Relaxed structures: I4mm BaSrTi2O6(100) [perovskite (110)] on R-3m CdCN2(11-20)

2 cells of BaSrTi2O6(100) on 3 of CdCN2(11-20), with [01-1] along [4-40-1]; the film is strained by +3.0% and −2.0% in the plane and +0.5% along its normal. The learned potential PET-MAD placed the film on the substrate, for up to three pairs of terminations. DFT then relaxed up to 6 Å on each side of the interface, with the rest of the substrate held and the rest of the film rigid, and the same atoms of each slab alone.

The interface (14 Ba, 33 C, 33 Cd, 66 N, 84 O, 14 Sr and 28 Ti atoms), relaxed in r2SCAN+rVV10:
272
Lattice="-7.6398 5.6427 0 -8.178 -5.6427 0 0 0 51.84" pbc="T T F"
N -7.736 -3.518 6.771
C -6.721 -2.825 6.76
N -10.979 -2.129 6.77
N -5.707 -2.129 6.77
N -10.103 2.125 6.771
N -4.831 2.125 6.771
C -9.088 2.818 6.76
C -3.815 2.818 6.76
N -8.074 3.514 6.77
Cd -15.811 -0.002 6.971
Cd -10.538 -0.002 6.971
Cd -5.266 -0.002 6.971
Cd -9.358 -2.82 8.39
Cd -4.085 -2.82 8.39
Cd -6.453 2.823 8.39
N -14.257 -0.567 8.591
N -8.985 -0.567 8.591
N -3.712 -0.567 8.591
C -13.174 0.001 8.575
C -7.901 0.001 8.575
C -2.629 0.001 8.575
N -12.092 0.571 8.585
N -6.819 0.571 8.585
N -1.547 0.571 8.585
Cd -8.176 -5.642 10.318
N -7.852 -3.313 10.262
C -6.726 -2.821 10.267
N -10.873 -2.328 10.262
N -5.6 -2.328 10.262
Cd -10.543 0 10.318
Cd -5.27 0 10.318
N -10.219 2.33 10.262
N -4.946 2.33 10.262
C -9.093 2.821 10.267
C -3.82 2.821 10.267
N -7.967 3.315 10.262
Cd -9.362 -2.821 12.033
Cd -4.089 -2.821 12.033
N -14.316 -0.476 12.033
N -9.043 -0.476 12.033
N -3.77 -0.476 12.033
C -13.182 0 12.033
C -7.909 0 12.033
C -2.636 0 12.033
N -12.047 0.476 12.033
N -6.775 0.476 12.033
N -1.502 0.476 12.033
Cd -6.456 2.821 12.033
N -7.859 -3.297 13.8
C -6.725 -2.821 13.8
N -10.864 -2.346 13.8
N -5.591 -2.345 13.8
Cd -10.545 0 13.8
Cd -5.273 0 13.8
Cd 0 0 13.8
N -10.227 2.346 13.8
N -4.954 2.346 13.8
C -9.092 2.821 13.8
C -3.82 2.821 13.8
N -7.958 3.297 13.8
Cd -9.362 -2.821 15.566
Cd -4.089 -2.821 15.566
N -14.316 -0.476 15.566
N -9.043 -0.476 15.566
N -3.77 -0.476 15.566
C -13.182 0 15.566
C -7.909 0 15.566
C -2.636 0 15.566
N -12.047 0.476 15.566
N -6.775 0.476 15.566
N -1.502 0.476 15.566
Cd -6.456 2.821 15.566
N -7.859 -3.297 17.332
C -6.725 -2.821 17.332
N -10.864 -2.346 17.332
N -5.591 -2.346 17.332
Cd -10.545 0 17.332
Cd -5.273 0 17.332
Cd 0 0 17.332
N -10.227 2.346 17.332
N -4.954 2.346 17.332
C -9.092 2.821 17.332
C -3.82 2.821 17.332
N -7.958 3.297 17.332
Cd -9.362 -2.821 19.099
Cd -4.089 -2.821 19.099
N -14.316 -0.476 19.099
N -9.043 -0.476 19.099
N -3.77 -0.476 19.099
C -13.182 0 19.099
C -7.909 0 19.099
C -2.636 0 19.099
N -12.047 0.476 19.099
N -6.775 0.476 19.099
N -1.502 0.476 19.099
Cd -6.456 2.821 19.099
Cd -8.167 -5.616 20.814
N -5.609 -2.375 20.832
Cd -5.307 -0.049 20.822
C -9.128 2.832 20.834
N -8.001 3.319 20.787
N -7.892 -3.284 20.904
C -6.75 -2.828 20.863
N -10.893 -2.345 20.855
Cd -10.554 0.004 20.873
N -10.255 2.35 20.886
N -4.971 2.327 20.93
C -3.841 2.82 20.896
C -2.706 -0.023 22.54
N -1.58 0.449 22.478
Cd -6.527 2.794 22.532
N -14.29 -0.537 22.605
N -9.074 -0.468 22.64
N -3.839 -0.491 22.59
C -13.167 -0.032 22.63
C -7.948 -0.004 22.635
N -12.048 0.461 22.634
N -6.807 0.476 22.606
Cd -9.464 -2.811 22.725
Cd -11.752 2.795 22.725
Cd -0.105 -0.064 24.124
C -6.912 -2.967 24.223
N -5.833 -2.395 24.174
Cd -5.358 -0.023 24.205
N -11.038 -2.348 24.311
C -9.016 2.758 24.305
N -7.848 3.152 24.27
N -8.022 -3.474 24.412
N -10.184 2.394 24.426
Cd -10.641 0.053 24.474
C -3.807 2.678 24.762
N -4.766 2.102 25.302
O -12.415 -0.243 25.926
O -8.968 -0.399 25.953
O -4.641 -0.603 26.131
O -0.954 -0.443 26.061
Ba -6.51 3.766 26.827
Ba -6.907 -1.841 26.94
Sr -2.856 -1.86 27.117
O -6.722 1.022 27.148
O -6.95 -4.582 27.207
Sr -10.86 -1.881 27.237
Ti -4.795 0.856 27.183
Ti -9.032 -4.795 27.307
Ti -8.783 0.822 27.252
Ti -12.694 0.866 27.287
O -2.716 1.204 27.262
O -10.62 1.272 27.283
O -8.851 -3.039 28.434
O -4.933 -3.025 28.41
O -8.514 2.612 28.417
O -4.68 2.578 28.476
O -12.685 -0.314 28.645
O -8.738 -0.292 28.657
O -0.802 -0.255 28.711
O -4.823 -0.235 28.702
Ti -12.889 -1.915 29.943
Ti -4.969 -1.872 29.896
O -10.771 -1.794 29.949
O -2.851 -1.794 29.909
O -6.832 -1.731 29.934
Sr -6.766 0.948 29.948
Ti -8.614 3.726 29.918
Sr -7.033 -4.702 29.999
Ti -8.895 -1.912 29.951
Ba -10.707 1.009 30
Ba -2.818 0.984 29.994
O -6.551 3.926 29.965
O -8.852 -3.217 31.285
O -4.945 -3.189 31.281
O -8.589 2.424 31.276
O -4.677 2.447 31.315
O -12.678 -0.379 31.391
O -8.757 -0.38 31.383
O -4.767 -0.392 31.406
O -0.847 -0.377 31.397
Ti -9.044 -4.74 32.749
O -6.958 -4.605 32.742
Ba -6.89 -1.857 32.748
Ti -12.729 0.898 32.749
Ti -8.774 0.903 32.749
Ti -4.82 0.898 32.749
O -6.688 1.037 32.742
O -10.641 1.085 32.744
O -2.732 1.085 32.744
Ba -6.621 3.786 32.748
Sr -10.878 -1.891 32.75
Sr -2.969 -1.891 32.75
O -12.694 -0.367 34.126
O -8.747 -0.358 34.132
O -4.785 -0.367 34.126
O -0.838 -0.358 34.132
O -8.871 -3.191 34.167
O -4.923 -3.179 34.157
O -8.602 2.452 34.167
O -4.654 2.464 34.157
O -10.777 -1.784 35.546
O -2.869 -1.784 35.546
O -6.821 -1.737 35.548
O -6.552 3.906 35.548
Sr -7.058 -4.712 35.554
Ti -12.863 -1.918 35.553
Ti -8.909 -1.924 35.553
Ti -4.955 -1.918 35.553
Sr -6.789 0.93 35.554
Ba -10.71 0.965 35.552
Ba -2.801 0.965 35.552
Ti -8.64 3.719 35.553
O -8.874 -3.188 36.929
O -4.927 -3.179 36.936
O -8.605 2.454 36.929
O -4.658 2.463 36.936
O -12.691 -0.37 36.971
O -8.743 -0.357 36.961
O -4.782 -0.37 36.971
O -0.834 -0.357 36.961
O -6.958 -4.605 38.35
O -6.688 1.037 38.35
Ti -9.044 -4.74 38.356
Sr -10.878 -1.891 38.358
Ba -6.89 -1.857 38.355
Sr -2.969 -1.891 38.358
Ti -12.729 0.898 38.356
Ti -8.774 0.903 38.356
Ti -4.82 0.898 38.356
O -10.641 1.085 38.352
O -2.732 1.085 38.352
Ba -6.621 3.786 38.355
O -12.694 -0.367 39.733
O -8.747 -0.358 39.74
O -4.785 -0.367 39.733
O -0.838 -0.358 39.74
O -8.871 -3.191 39.775
O -4.923 -3.179 39.765
O -8.602 2.452 39.775
O -4.654 2.464 39.765
Sr -7.044 -4.691 41.114
O -10.773 -1.792 41.144
Ti -8.897 -1.819 41.147
O -2.864 -1.792 41.144
Ba -10.703 1 41.13
Sr -6.775 0.952 41.114
Ba -2.794 1 41.13
Ti -8.628 3.824 41.147
Ti -12.885 -1.915 41.179
Ti -4.976 -1.915 41.179
O -6.836 -1.776 41.157
O -6.567 3.867 41.157
O -8.873 -3.332 42.4
O -12.742 -0.293 42.381
O -4.833 -0.293 42.381
O -8.604 2.311 42.4
O -4.909 -3.046 42.673
O -8.784 -0.576 42.696
O -0.875 -0.576 42.696
O -4.64 2.597 42.673
Ti -8.992 -4.388 43.876
Sr -10.805 -1.815 43.859
Sr -2.896 -1.815 43.859
Ti -12.672 0.706 43.882
Ti -4.763 0.706 43.882
O -10.685 1.003 43.925
O -2.776 1.003 43.925
Ti -8.723 1.255 43.876
O -6.982 -4.636 43.952
O -6.713 1.007 43.952
Ba -6.887 -1.836 44.133
Ba -6.618 3.807 44.133
O -12.628 -0.607 45.031
O -4.72 -0.607 45.031
O -9.012 -3.094 45.052
O -8.743 2.549 45.052

The strained slab of I4mm BaSrTi2O6(100) [perovskite (110)] alone (14 Ba, 84 O, 14 Sr and 28 Ti atoms), relaxed in r2SCAN+rVV10:
140
Lattice="-7.6398 5.6427 0 -8.178 -5.6427 0 0 0 33.6" pbc="T T F"
O -12.57 -0.575 7.338
O -8.907 -0.57 7.308
O -4.661 -0.575 7.338
O -0.998 -0.57 7.308
Ba -6.855 -1.845 8.203
Ba -6.585 3.797 8.202
O -6.989 -4.553 8.298
O -6.72 1.089 8.298
Ti -9.065 -4.89 8.43
Ti -12.705 0.756 8.449
Ti -8.796 0.753 8.43
Ti -4.796 0.755 8.448
O -10.672 1.252 8.382
O -2.763 1.252 8.382
Sr -10.814 -1.852 8.513
Sr -2.905 -1.853 8.512
O -8.847 -3.052 9.71
O -4.942 -3.029 9.7
O -8.578 2.59 9.71
O -4.673 2.614 9.7
O -8.744 -0.268 9.92
O -0.835 -0.268 9.92
O -12.761 -0.246 9.95
O -4.852 -0.246 9.949
Sr -7.073 -4.691 11.222
Ti -12.894 -1.905 11.183
Ti -8.897 -1.914 11.184
Ti -4.985 -1.905 11.183
O -10.792 -1.769 11.176
O -2.883 -1.77 11.176
O -6.85 -1.725 11.193
Ba -10.722 1.011 11.232
Sr -6.804 0.952 11.222
Ba -2.813 1.011 11.231
Ti -8.627 3.728 11.184
O -6.581 3.918 11.193
O -8.884 -3.2 12.546
O -8.614 2.443 12.546
O -4.961 -3.191 12.552
O -8.767 -0.358 12.638
O -0.858 -0.358 12.638
O -4.692 2.452 12.552
O -12.696 -0.379 12.655
O -4.787 -0.379 12.655
Ti -9.062 -4.731 14.002
O -6.976 -4.597 13.996
Sr -10.896 -1.883 14.004
Sr -2.987 -1.883 14.004
Ba -6.908 -1.848 14.001
Ti -12.747 0.906 14.002
Ti -8.793 0.912 14.002
Ti -4.839 0.906 14.002
O -6.707 1.046 13.996
O -10.659 1.093 13.998
O -2.75 1.093 13.998
Ba -6.639 3.795 14.001
O -8.889 -3.183 15.421
O -4.942 -3.17 15.411
O -12.713 -0.359 15.379
O -4.804 -0.358 15.379
O -8.765 -0.35 15.386
O -0.856 -0.35 15.386
O -8.62 2.46 15.421
O -4.673 2.473 15.411
Sr -7.076 -4.704 16.808
Ti -12.882 -1.91 16.806
Ti -8.928 -1.915 16.806
Ti -4.973 -1.91 16.806
O -10.796 -1.775 16.8
O -2.887 -1.776 16.8
O -6.839 -1.728 16.801
Sr -6.807 0.939 16.808
Ba -10.728 0.973 16.805
Ba -2.819 0.973 16.805
Ti -8.658 3.727 16.806
O -6.57 3.914 16.801
O -8.893 -3.18 18.183
O -4.945 -3.171 18.189
O -12.709 -0.361 18.225
O -4.8 -0.361 18.225
O -8.762 -0.349 18.215
O -0.853 -0.349 18.215
O -8.623 2.463 18.183
O -4.676 2.472 18.189
Ti -9.062 -4.731 19.61
O -6.976 -4.597 19.604
Sr -10.896 -1.883 19.612
Sr -2.987 -1.883 19.612
Ba -6.908 -1.848 19.609
Ti -12.747 0.906 19.61
Ti -8.793 0.912 19.61
Ti -4.839 0.906 19.61
O -6.707 1.046 19.604
O -10.659 1.093 19.605
O -2.75 1.093 19.605
Ba -6.639 3.795 19.609
O -8.889 -3.183 21.029
O -4.942 -3.17 21.019
O -12.713 -0.359 20.987
O -4.804 -0.358 20.987
O -8.765 -0.35 20.993
O -0.856 -0.35 20.993
O -8.62 2.46 21.029
O -4.673 2.473 21.019
Sr -7.063 -4.683 22.368
Ti -12.904 -1.907 22.433
Ti -4.995 -1.907 22.433
O -10.791 -1.783 22.397
Ti -8.916 -1.811 22.401
O -6.855 -1.767 22.411
O -2.882 -1.783 22.397
Ba -10.721 1.009 22.383
Sr -6.794 0.96 22.368
Ba -2.812 1.009 22.383
Ti -8.646 3.832 22.401
O -6.585 3.875 22.411
O -12.761 -0.284 23.634
O -4.852 -0.284 23.634
O -8.892 -3.324 23.654
O -8.623 2.319 23.654
O -4.927 -3.037 23.927
O -8.802 -0.567 23.949
O -0.894 -0.567 23.949
O -4.658 2.606 23.927
Ti -9.01 -4.379 25.129
Sr -10.823 -1.806 25.113
Sr -2.915 -1.806 25.113
Ti -12.69 0.714 25.135
Ti -4.781 0.714 25.135
Ti -8.741 1.263 25.129
O -7.001 -4.628 25.205
O -10.704 1.011 25.179
O -6.731 1.015 25.205
O -2.795 1.011 25.179
Ba -6.905 -1.827 25.386
Ba -6.636 3.816 25.386
O -9.03 -3.085 26.305
O -12.647 -0.598 26.285
O -4.738 -0.598 26.285
O -8.761 2.558 26.305
